Relaxed structures from a DFT study of these cases:
- the reaction Al* + Hacnac(g) → Al(acnac)* + H* (on O) (acnac = 4-iminopent-2-en-2-olate) at a top Al atom (originally bonded to 3 O) on bare α-Al2O3(0001)
- a top Al atom (originally bonded to 3 O) carrying 1 acnac (the surface has 1 H on its O atoms; acnac = 4-iminopent-2-en-2-olate) on bare α-Al2O3(0001)

They can include metastable forms and reference structures, such as a clean host or a free molecule. Learned potentials proposed many of the starting structures, and made any amorphous part.

A slab (Al56C5H9NO85), relaxed in r2SCAN+rVV10 with the first 35 atoms held:
156
Lattice="12.5758 0 0 -6.2879 10.891 0 0 0 27.5" pbc="T T F"
Al 0.001 0 6
Al 8.085 1.556 6
Al 3.594 3.112 6
Al -0.897 4.668 6
Al 7.187 6.224 6
Al 2.696 7.78 6
Al -1.796 9.335 6
O 11.002 0.59 6.137
O 1.299 1.069 6.137
O 3.871 1.453 6.137
O 6.511 2.146 6.137
O 9.383 2.625 6.137
O -0.621 3.009 6.137
O 2.019 3.702 6.137
O 4.892 4.181 6.137
O 7.464 4.565 6.137
O -2.472 5.258 6.137
O 0.401 5.737 6.137
O 2.972 6.121 6.137
O 5.612 6.814 6.137
O -4.091 7.293 6.137
O -1.519 7.677 6.137
O 1.121 8.369 6.137
O 3.994 8.848 6.137
O 6.565 9.233 6.137
O -3.37 9.925 6.137
O -0.498 10.404 6.137
O 2.074 10.789 6.137
Al 5.391 1.038 7.002
Al 0.899 2.594 7.002
Al 8.984 4.149 7.002
Al 4.492 5.705 7.002
Al 0.001 7.261 7.002
Al -4.491 8.817 7.002
Al 3.594 10.373 7.002
Al 2.697 0.523 7.283
Al 10.779 2.077 7.285
Al 6.288 3.628 7.286
Al 1.797 5.188 7.285
Al -2.69 6.737 7.279
Al 5.384 8.299 7.284
Al 0.903 9.852 7.284
O 4.264 0.054 8.295
O 6.788 0.561 8.287
O 9.598 0.926 8.278
O -0.216 1.619 8.278
O 2.3 2.114 8.283
O 5.096 2.484 8.286
O 7.863 3.179 8.288
O 10.381 3.675 8.275
O 0.613 4.041 8.271
O 3.377 4.727 8.287
O 5.887 5.22 8.281
O 8.684 5.611 8.284
O -1.112 6.291 8.265
O 1.41 6.785 8.278
O 4.205 7.155 8.284
O 6.974 7.836 8.284
O -3.093 8.349 8.28
O -0.276 8.719 8.268
O 2.493 9.399 8.277
O 5.014 9.891 8.297
O -4.785 10.267 8.289
Al 0 0.025 9.192
Al 8.09 1.551 9.181
Al 3.588 3.109 9.186
Al -0.895 4.675 9.162
Al 7.167 6.205 9.167
Al 2.699 7.785 9.188
Al -1.766 9.33 9.173
Al -4.492 8.813 9.506
Al 5.388 1.042 9.593
Al 0.894 2.606 9.583
Al 8.981 4.14 9.612
Al 4.471 5.699 9.592
Al 0.03 7.256 9.604
Al 3.592 10.366 9.589
O 9.19 2.505 10.447
O -2.306 5.169 10.434
O 0.212 5.62 10.439
O -1.506 7.913 10.411
O 8.374 0.096 10.49
O 11.183 0.464 10.486
O 1.102 0.988 10.479
O 3.875 1.654 10.493
O 6.678 2.039 10.491
O -0.62 3.217 10.464
O 2.184 3.589 10.49
O 4.706 4.086 10.491
O 7.483 4.804 10.506
O 2.973 6.326 10.492
O 5.777 6.693 10.468
O 8.312 7.223 10.512
O 1.316 8.269 10.454
O 3.817 8.755 10.491
O 6.639 9.394 10.541
O -0.706 10.312 10.483
O -3.271 9.767 10.551
Al -2.595 6.763 11.352
Al 2.685 0.538 11.518
Al 10.757 2.105 11.461
Al 6.306 3.629 11.51
Al 1.754 5.213 11.496
Al 5.361 8.281 11.515
Al 0.886 9.828 11.492
Al -0.926 4.684 11.742
Al 7.14 6.208 11.739
Al -0.013 0.026 11.799
Al 8.084 1.576 11.763
Al 3.59 3.127 11.766
Al 2.642 7.765 11.782
Al -1.774 9.302 11.796
Al -4.506 8.844 12.187
O 10.505 3.582 12.549
O -1.299 6.223 12.537
O 6.963 0.449 12.623
O 9.603 1.152 12.634
O -0.419 1.553 12.632
O 2.472 2.019 12.64
O 5.11 2.698 12.635
O 7.712 3.109 12.625
O 0.587 4.262 12.628
O 3.167 4.639 12.639
O 6.048 5.12 12.644
O 1.506 6.679 12.626
O 4.187 7.357 12.639
O 6.81 7.736 12.59
O -2.958 8.165 12.576
O -0.266 8.867 12.6
O 2.283 9.3 12.639
O 5.154 9.786 12.627
O -4.772 10.485 12.609
O -2.192 10.842 12.634
Al 5.387 1.035 12.747
Al 0.893 2.609 12.734
O 8.687 5.749 12.733
Al 3.576 10.375 12.729
Al 4.466 5.701 12.788
Al -0.035 7.243 13.183
Al 9.013 4.024 13.27
H -3.697 6.41 13.416
H 10.989 2.14 14.721
O 9.322 4.211 15.013
N -0.608 7.418 15.009
H -0.92 8.378 15.135
H -3.283 7.685 15.255
C -2.002 4.102 15.415
C -1.151 5.174 15.539
C -1.487 6.553 15.478
H -0.093 4.948 15.608
C -1.524 2.711 15.653
H -0.505 2.682 16.036
C -2.792 7.06 16.008
H -3.454 6.257 16.318
H 10.384 2.231 16.374
H -2.59 7.706 16.867

A slab (Al56C5H9NO85), relaxed in r2SCAN+rVV10 with the first 35 atoms held:
156
Lattice="12.5758 0 0 -6.2879 10.891 0 0 0 27.5" pbc="T T F"
Al 0.001 0 6
Al 8.085 1.556 6
Al 3.594 3.112 6
Al -0.897 4.668 6
Al 7.187 6.224 6
Al 2.696 7.78 6
Al -1.796 9.335 6
O 11.002 0.59 6.137
O 1.299 1.069 6.137
O 3.871 1.453 6.137
O 6.511 2.146 6.137
O 9.383 2.625 6.137
O -0.621 3.009 6.137
O 2.019 3.702 6.137
O 4.892 4.181 6.137
O 7.464 4.565 6.137
O -2.472 5.258 6.137
O 0.401 5.737 6.137
O 2.972 6.121 6.137
O 5.612 6.814 6.137
O -4.091 7.293 6.137
O -1.519 7.677 6.137
O 1.121 8.369 6.137
O 3.994 8.848 6.137
O 6.565 9.233 6.137
O -3.37 9.925 6.137
O -0.498 10.404 6.137
O 2.074 10.789 6.137
Al 5.391 1.038 7.002
Al 0.899 2.594 7.002
Al 8.984 4.149 7.002
Al 4.492 5.705 7.002
Al 0.001 7.261 7.002
Al -4.491 8.817 7.002
Al 3.594 10.373 7.002
Al 2.699 0.527 7.286
Al 10.78 2.082 7.285
Al 6.289 3.623 7.286
Al 1.794 5.182 7.288
Al -2.688 6.733 7.283
Al 5.384 8.301 7.276
Al 0.901 9.857 7.286
O 4.263 0.045 8.305
O 6.787 0.562 8.288
O 9.595 0.927 8.276
O -0.22 1.622 8.269
O 2.301 2.111 8.275
O 5.094 2.488 8.292
O 7.864 3.181 8.278
O 10.376 3.684 8.27
O 0.615 4.05 8.273
O 3.384 4.732 8.284
O 5.881 5.225 8.275
O 8.689 5.63 8.292
O -1.104 6.293 8.272
O 1.413 6.785 8.283
O 4.21 7.159 8.286
O 6.976 7.826 8.286
O -3.087 8.341 8.294
O -0.276 8.713 8.28
O 2.487 9.397 8.276
O 5.018 9.889 8.292
O -4.788 10.255 8.278
Al 0.002 0.041 9.179
Al 8.086 1.568 9.185
Al 3.578 3.108 9.193
Al -0.897 4.671 9.179
Al 7.16 6.19 9.164
Al 2.693 7.783 9.176
Al -1.761 9.316 9.199
Al -4.49 8.812 9.473
Al 5.383 1.043 9.603
Al 0.896 2.603 9.624
Al 9.007 4.15 9.628
Al 4.481 5.692 9.57
Al 0.012 7.248 9.594
Al 3.59 10.39 9.572
O 1.112 0.949 10.438
O 9.199 2.504 10.446
O -0.633 3.231 10.43
O 7.468 4.801 10.444
O -2.277 5.182 10.449
O 8.379 0.098 10.483
O 11.19 0.444 10.477
O 3.871 1.662 10.497
O 6.682 2.04 10.489
O 2.214 3.595 10.454
O 4.719 4.117 10.52
O 0.231 5.646 10.481
O 3.008 6.322 10.505
O 5.792 6.699 10.49
O -1.488 7.888 10.48
O 1.31 8.253 10.481
O 3.809 8.761 10.456
O 6.656 9.359 10.544
O -0.698 10.303 10.489
O 8.28 7.307 10.603
O -3.282 9.761 10.56
Al 5.34 8.309 11.393
Al 10.798 2.111 11.485
Al 6.314 3.617 11.518
Al 1.767 5.14 11.501
Al -2.649 6.701 11.545
Al 0.919 9.866 11.483
Al 2.665 0.581 11.552
Al 0.021 0.059 11.794
Al 8.112 1.603 11.775
Al 3.555 3.098 11.792
Al -0.903 4.627 11.766
Al 7.247 6.124 11.758
Al 2.693 7.766 11.769
Al -1.755 9.328 11.814
Al -4.393 8.864 12.019
O 6.982 0.462 12.62
O 9.624 1.139 12.627
O -0.371 1.578 12.571
O 2.411 2.032 12.647
O 5.107 2.704 12.637
O 7.725 3.121 12.625
O 10.506 3.564 12.564
O 0.617 4.215 12.599
O 3.172 4.626 12.636
O 6.078 5.133 12.644
Al 4.479 5.679 12.569
O 8.737 5.748 12.607
O -1.263 6.171 12.646
O 1.598 6.661 12.642
O 4.263 7.366 12.6
O 6.851 7.77 12.63
O -2.905 8.216 12.609
O -0.234 8.911 12.646
O 2.321 9.298 12.619
O 5.191 9.763 12.603
O -4.761 10.448 12.599
O -2.176 10.876 12.625
Al 3.616 10.374 12.711
Al 5.409 1.052 12.797
Al 0.026 7.245 12.781
Al 0.874 2.624 13.221
Al 9.009 4.136 13.229
H 6.519 7.843 13.53
H -2.713 6.845 14.748
H 10.265 1.622 14.886
O 9.292 4.254 14.998
N 0.463 2.412 15.077
H 0.519 1.409 15.253
C -0.73 2.873 15.444
C -2.201 4.881 15.388
C -0.97 4.266 15.493
H -0.097 4.902 15.575
C -2.361 6.341 15.654
C 10.78 1.894 15.815
H -1.437 6.802 16.003
H 11.229 0.991 16.235
H -3.131 6.472 16.419
H 10.041 2.304 16.498

A slab (Al56C5H9NO85), relaxed in r2SCAN+rVV10 with the first 35 atoms held:
156
Lattice="12.5758 0 0 -6.2879 10.891 0 0 0 27.5" pbc="T T F"
Al 0.001 0 6
Al 8.085 1.556 6
Al 3.594 3.112 6
Al -0.897 4.668 6
Al 7.187 6.224 6
Al 2.696 7.78 6
Al -1.796 9.335 6
O 11.002 0.59 6.137
O 1.299 1.069 6.137
O 3.871 1.453 6.137
O 6.511 2.146 6.137
O 9.383 2.625 6.137
O -0.621 3.009 6.137
O 2.019 3.702 6.137
O 4.892 4.181 6.137
O 7.464 4.565 6.137
O -2.472 5.258 6.137
O 0.401 5.737 6.137
O 2.972 6.121 6.137
O 5.612 6.814 6.137
O -4.091 7.293 6.137
O -1.519 7.677 6.137
O 1.121 8.369 6.137
O 3.994 8.848 6.137
O 6.565 9.233 6.137
O -3.37 9.925 6.137
O -0.498 10.404 6.137
O 2.074 10.789 6.137
Al 5.391 1.038 7.002
Al 0.899 2.594 7.002
Al 8.984 4.149 7.002
Al 4.492 5.705 7.002
Al 0.001 7.261 7.002
Al -4.491 8.817 7.002
Al 3.594 10.373 7.002
Al 2.697 0.523 7.284
Al 10.779 2.076 7.283
Al 6.289 3.628 7.287
Al 1.797 5.188 7.284
Al -2.691 6.738 7.277
Al 5.384 8.299 7.284
Al 0.902 9.852 7.286
O 4.268 0.056 8.298
O 6.79 0.562 8.295
O 9.597 0.926 8.28
O -0.214 1.617 8.275
O 2.304 2.114 8.284
O 5.101 2.485 8.291
O 7.861 3.176 8.291
O 10.38 3.671 8.269
O 0.615 4.041 8.266
O 3.378 4.727 8.287
O 5.887 5.222 8.28
O 8.683 5.609 8.279
O -1.112 6.29 8.262
O 1.409 6.786 8.279
O 4.203 7.157 8.286
O 6.971 7.839 8.281
O -3.093 8.35 8.279
O -0.277 8.721 8.271
O 2.49 9.399 8.279
O 5.011 9.891 8.296
O -4.784 10.268 8.287
Al 0.001 0.022 9.189
Al 8.093 1.55 9.191
Al 3.592 3.11 9.188
Al -0.897 4.671 9.15
Al 7.169 6.209 9.161
Al 2.696 7.786 9.191
Al -1.771 9.331 9.178
Al -4.493 8.817 9.512
Al 5.394 1.042 9.598
Al 0.9 2.604 9.582
Al 8.976 4.137 9.607
Al 4.47 5.699 9.591
Al 0.027 7.256 9.603
Al 3.588 10.367 9.586
O 9.188 2.504 10.448
O -0.617 3.212 10.447
O -2.308 5.163 10.417
O 0.209 5.618 10.434
O -1.506 7.91 10.413
O 8.377 0.093 10.503
O 11.182 0.465 10.484
O 1.105 0.987 10.477
O 3.883 1.655 10.498
O 6.683 2.043 10.513
O 2.19 3.589 10.487
O 4.71 4.091 10.498
O 7.48 4.803 10.505
O 2.97 6.327 10.494
O 5.77 6.697 10.467
O 8.303 7.22 10.491
O 1.31 8.269 10.459
O 3.81 8.76 10.495
O 6.631 9.403 10.533
O -3.263 9.773 10.543
O -0.7 10.311 10.497
Al -2.613 6.758 11.332
Al 10.764 2.095 11.449
Al 2.688 0.537 11.513
Al 6.319 3.637 11.527
Al 1.753 5.208 11.493
Al 5.355 8.287 11.509
Al 0.882 9.823 11.51
Al -0.92 4.671 11.717
Al 7.131 6.22 11.727
Al -0.01 0.025 11.794
Al 8.092 1.589 11.786
Al 3.596 3.13 11.768
Al 2.626 7.759 11.789
Al -1.775 9.298 11.805
Al -4.508 8.848 12.237
O -2.05 3.56 12.521
O -1.338 6.192 12.528
O 6.966 0.453 12.639
O 9.611 1.148 12.636
O -0.413 1.55 12.631
O 2.477 2.021 12.639
O 5.12 2.703 12.643
O 0.587 4.257 12.616
O 3.167 4.64 12.642
O 6.051 5.128 12.646
O 1.482 6.673 12.62
O 4.179 7.36 12.639
O 6.799 7.742 12.584
O -2.959 8.162 12.566
O -0.276 8.845 12.629
O 5.156 9.786 12.622
O -4.771 10.493 12.613
O -2.193 10.843 12.634
Al 5.385 1.036 12.736
O 7.753 3.137 12.661
O 8.679 5.784 12.685
O 2.276 9.294 12.651
Al 3.574 10.369 12.695
Al 0.896 2.608 12.751
Al 4.466 5.704 12.772
Al 9.074 4.097 13.238
Al -0.086 7.193 13.168
H -3.657 6.419 13.383
H 10.727 2.245 14.739
O 9.654 4.686 14.835
N -0.354 7.197 15.072
H -0.098 8.12 15.416
C -1.886 4.226 15.485
C 10.684 2.743 15.715
C -0.87 4.975 16.039
C -0.495 6.363 16.071
H 9.744 2.448 16.19
H -1.056 2.401 16.322
H -0.312 4.412 16.78
C -0.138 6.858 17.449
H 0.267 7.869 17.434
H 0.603 6.193 17.897
H -1.017 6.829 18.095
